Relaxed surfaces of Ca2GeSe4 (Pnma)

Miller indices refer to the conventional cell with roughly a = 14.2 Å, b = 8.5 Å, c = 6.6 Å. A slab's termination, or an adsorbate's site, needn't be the most stable one. Unless it was free, the lattice is the bulk crystal's, which may come from another functional.

A (100) slab (8 Ca, 4 Ge and 16 Se atoms), relaxed in r2SCAN+rVV10:
28
Lattice="6.6109 0 0 0 8.5446 0 0 0 28.5268" pbc="T T F"
Se 1.547 0.354 8.306
Se 1.547 3.918 8.306
Ca 2.56 6.408 8.947
Se 4.932 2.136 9.267
Ge 2.626 2.136 9.422
Se 5.147 6.408 9.911
Ca 6.564 0.216 10.714
Ca 6.564 4.056 10.714
Se 1.81 2.136 11.704
Se 1.78 6.408 11.839
Ge 4.125 6.408 12.084
Se 5.057 4.558 13.21
Se 5.057 8.259 13.21
Ca 3.577 2.136 13.963
Ca 0.271 6.408 14.564
Se 1.751 0.285 15.317
Se 1.751 3.987 15.317
Ge 0.82 2.136 16.443
Se 5.085 2.136 16.688
Se 5.116 6.408 16.823
Ca 3.259 4.488 17.813
Ca 3.259 8.329 17.813
Se 1.841 2.136 18.616
Ge 5.931 6.408 19.105
Se 1.626 6.408 19.26
Ca 5.866 2.136 19.58
Se 4.853 4.626 20.22
Se 4.853 8.191 20.22

A (121) slab (24 Ca, 12 Ge and 48 Se atoms), relaxed in r2SCAN+rVV10 with the first 30 atoms held:
84
Lattice="15.6194 0 0 -5.5961 14.7142 0 0 0 25.5014" pbc="T T F"
Se 9.297 4.381 10.988
Se 3.524 5.457 11.035
Se 3.15 9.341 11.542
Se 0.726 12.473 11.512
Se 6.272 2.226 11.715
Ca 11.367 2.466 11.885
Ca 3.437 2.676 12.035
Ge 10.511 10.111 12.091
Se -2.74 10.19 12.147
Se 0.495 2.88 12.181
Se -2.691 14.484 12.227
Ge 7.867 3.654 12.734
Se 0.107 6.787 12.704
Ca 0 0 12.751
Ca 7.81 0 12.751
Ca -2.798 7.357 12.751
Ca 5.012 7.357 12.751
Se 9.916 7.927 12.797
Ge 2.157 11.06 12.768
Se 12.714 0.23 13.275
Se 9.529 11.835 13.321
Se 12.763 4.524 13.354
Ge -0.487 4.603 13.41
Ca 6.586 12.039 13.466
Ca -1.344 12.249 13.616
Se 3.751 12.488 13.787
Se 9.297 2.241 13.989
Se 6.873 5.374 13.96
Se 6.499 9.257 14.466
Se 0.726 10.333 14.513
Se 6.717 14.352 7.841
Se 3.523 7.451 7.917
Se 3.402 12.344 7.851
Se 6.695 5.141 8.196
Se -0.07 5.407 8.4
Se -0.043 9.388 8.617
Se -2.192 12.768 8.591
Ca 0.657 12.002 8.733
Ca 4.44 9.937 9.061
Ge 4.976 13.569 9.128
Se 3.083 1.921 9.184
Ca 8.326 12.453 9.175
Ca 0.241 2.649 9.281
Ca 7.672 2.748 9.333
Se 12.839 2.976 9.311
Ge 13.472 5.155 9.258
Ge 5.021 6.335 9.324
Ca -2.646 9.935 9.283
Se 12.126 6.956 9.744
Se 9.955 10.036 9.754
Se -5.514 14.527 9.791
Ge -3.107 14.481 9.881
Ca 1.428 7.421 9.996
Ca 8.977 7.093 10.092
Se 9.506 0.605 10.345
Se 6.349 8.104 10.329
Se 5.964 11.906 10.589
Se 4.059 2.808 14.913
Se 3.674 6.61 15.172
Se 0.518 14.109 15.157
Ca 1.046 7.621 15.409
Ca 8.596 7.293 15.505
Ge 13.131 0.233 15.621
Se 15.537 0.187 15.711
Se 0.069 4.678 15.747
Se -2.103 7.759 15.757
Ca 12.669 4.78 16.218
Ge 5.002 8.379 16.177
Ge -3.449 9.559 16.244
Se -2.816 11.738 16.191
Ca 2.352 11.966 16.169
Ca 9.782 12.066 16.22
Ca 1.698 2.261 16.327
Se 6.94 12.793 16.318
Ge 5.047 1.146 16.373
Ca 5.583 4.777 16.441
Ca 9.367 2.712 16.768
Se 12.215 1.946 16.911
Se 10.066 5.326 16.884
Se 10.093 9.308 17.101
Se 3.328 9.574 17.305
Se 6.501 7.264 17.584
Se 3.306 0.362 17.66
Se 6.622 2.371 17.65

A (100) slab (16 Ca, 8 Ge and 32 Se atoms), relaxed in r2SCAN+rVV10 with the first 30 atoms held:
56
Lattice="6.6109 0 0 0 8.5446 0 0 0 42.6782" pbc="T T F"
Ca 3.448 2.136 13.941
Ca 0.142 6.408 14.586
Se 1.631 0.293 15.377
Se 1.631 3.979 15.377
Ge 0.643 2.136 16.495
Se 4.92 2.136 16.501
Se 5.053 6.408 16.921
Ca 3.305 0 17.801
Ca 3.305 4.272 17.801
Se 1.558 2.136 18.682
Se 1.691 6.408 19.102
Ge 5.968 6.408 19.108
Se 4.98 4.565 20.225
Se 4.98 8.251 20.225
Ca 6.468 2.136 21.017
Ca 3.163 6.408 21.661
Se 1.675 0.293 22.453
Se 1.675 3.979 22.453
Ge 2.662 2.136 23.57
Se 4.996 2.136 23.577
Se 4.863 6.408 23.996
Ca 0 0 24.877
Ca 0 4.272 24.877
Se 1.747 2.136 25.758
Se 1.615 6.408 26.177
Ge 3.949 6.408 26.184
Se 4.936 4.565 27.301
Se 4.936 8.251 27.301
Ca 3.448 2.136 28.093
Ca 0.142 6.408 28.737
Se 1.388 0.354 8.32
Se 1.388 3.918 8.32
Ca 2.398 6.408 8.974
Se 4.769 2.136 9.299
Ge 2.462 2.136 9.439
Se 4.992 6.408 9.92
Ca 6.408 0.211 10.73
Ca 6.408 4.061 10.73
Se 1.641 2.136 11.716
Se 1.635 6.408 11.862
Ge 3.983 6.408 12.099
Se 4.916 4.571 13.24
Se 4.916 8.246 13.24
Se 1.61 0.299 29.438
Se 1.61 3.974 29.438
Ge 0.678 2.136 30.579
Se 4.941 2.136 30.816
Se 4.946 6.408 30.962
Ca 3.102 4.483 31.948
Ca 3.102 8.334 31.948
Se 1.686 2.136 32.758
Ge 5.767 6.408 33.239
Se 1.463 6.408 33.379
Ca 5.703 2.136 33.704
Se 4.694 4.626 34.359
Se 4.694 8.19 34.359

A (121) slab (40 Ca, 20 Ge and 80 Se atoms), relaxed in r2SCAN+rVV10 with the first 50 atoms held:
140
Lattice="15.6194 0 0 -5.5961 14.7142 0 0 0 32.4577" pbc="T T F"
Se 9.916 7.927 12.797
Se 12.714 0.23 13.275
Se 9.529 11.835 13.321
Se 12.763 4.524 13.354
Ge -0.487 4.603 13.41
Ca 6.586 12.039 13.466
Ca -1.344 12.249 13.616
Se 3.751 12.488 13.787
Se 9.297 2.241 13.989
Se 6.873 5.374 13.96
Se 6.499 9.257 14.466
Se 0.726 10.333 14.513
Se 3.524 2.635 14.991
Se 0.352 14.217 15.02
Se 3.474 7.102 15.193
Ca 8.569 7.342 15.364
Ca 0.639 7.552 15.513
Ge 13.309 0.273 15.569
Se 0.058 0.352 15.626
Se 0.107 4.646 15.705
Se -2.303 7.756 15.659
Ge 4.955 1.222 16.246
Ca 5.012 4.876 16.229
Ca 12.821 4.876 16.229
Ge 5.069 8.531 16.212
Se -2.691 11.663 16.182
Ca 2.214 12.233 16.229
Ca 10.023 12.233 16.229
Se 7.118 12.804 16.275
Se 12.327 1.997 16.799
Se 9.916 5.106 16.753
Se 9.965 9.4 16.832
Ca 9.384 2.201 16.944
Ge -3.285 9.479 16.888
Ca 1.454 2.411 17.094
Se 6.549 2.65 17.265
Se 4.075 10.25 17.438
Se 6.499 7.117 17.467
Se 3.701 14.134 17.944
Se 3.524 0.495 17.991
Se 3.15 4.379 18.498
Se 0.726 7.512 18.469
Se 0.676 11.978 18.671
Ca 5.771 12.218 18.842
Ge 10.511 5.149 19.047
Ca -2.159 12.428 18.992
Se 12.88 5.228 19.104
Se 10.518 12.632 19.137
Se -2.691 9.523 19.183
Se 0.107 1.825 19.66
Se 3.682 7.511 7.879
Se 3.412 12.382 7.865
Se 6.773 14.352 7.852
Se 7.046 5.403 8.248
Se -0.051 5.367 8.369
Se -2.164 12.771 8.611
Se 0.045 9.407 8.658
Ca 0.672 12.048 8.793
Ge 5.004 13.6 9.112
Se 3.098 1.908 9.197
Ca 4.377 9.992 9.166
Ca 8.347 12.423 9.215
Ca 0.252 2.62 9.317
Se 12.85 2.975 9.302
Ge 13.497 5.153 9.257
Ge 5.237 6.508 9.298
Ca -2.582 9.936 9.298
Ca 7.942 2.957 9.385
Se 12.153 6.962 9.702
Se 9.999 10.021 9.736
Se -5.476 14.494 9.791
Ca 1.493 7.352 9.934
Ge -3.068 14.469 9.933
Ca 8.983 7.109 10.048
Se 9.528 0.644 10.322
Se 6.426 8.286 10.404
Se 5.952 11.96 10.617
Se 3.785 5.493 10.93
Se 9.497 4.509 11.215
Se 6.349 2.317 11.619
Se 3.009 9.28 11.599
Se 0.732 12.542 11.578
Ca 11.393 2.393 11.862
Ca 3.503 2.724 11.992
Ge 10.514 10.09 12.08
Se 0.549 2.897 12.193
Se -2.747 10.188 12.155
Se -2.634 14.508 12.279
Se 0.101 6.757 12.637
Ca 0.057 0.023 12.72
Ca 7.841 0.036 12.718
Ca 4.996 7.414 12.741
Ca 12.819 7.358 12.722
Ge 7.908 3.68 12.776
Ge 2.14 11.069 12.785
Ca 5.028 2.338 19.717
Ca 12.824 2.395 19.736
Ge 2.115 6.072 19.682
Ca 2.183 9.716 19.74
Ca 9.966 9.73 19.738
Ge 2.288 13.398 19.672
Se 9.922 2.995 19.82
Se 7.061 9.958 20.178
Se 9.474 6.855 20.265
Se 7.174 14.279 20.302
Ge 9.533 14.377 20.377
Ca 6.52 7.028 20.466
Ca -1.369 7.36 20.595
Se 3.674 7.435 20.839
Se 7.014 0.473 20.858
Se 3.695 11.925 20.88
Se 0.526 5.244 21.243
Se 6.238 4.259 21.527
Se -1.525 12.506 21.841
Se 3.598 1.466 22.054
Se 0.495 9.109 22.136
Ca 1.04 2.644 22.41
Ca 8.531 2.401 22.524
Ge 7.495 9.997 22.525
Se 9.904 9.972 22.666
Se 10.047 14.446 22.722
Se 13.49 2.79 22.755
Ca 2.081 6.795 23.073
Ca 9.772 7.132 23.141
Ge 4.787 3.245 23.159
Ge 12.146 4.6 23.201
Se 12.793 6.777 23.156
Ca -3.92 12.043 23.243
Ca 7.009 14.531 23.16
Se 6.926 7.845 23.26
Ge -0.577 10.867 23.345
Ca 0.05 14.474 23.291
Ca 3.755 12.418 23.665
Se 9.979 0.345 23.8
Se 6.592 11.696 23.847
Se 10.074 4.385 24.089
Se 2.977 4.349 24.21
Se 6.341 2.241 24.579
Se -2.346 10.115 24.605
Se 1.016 12.084 24.593
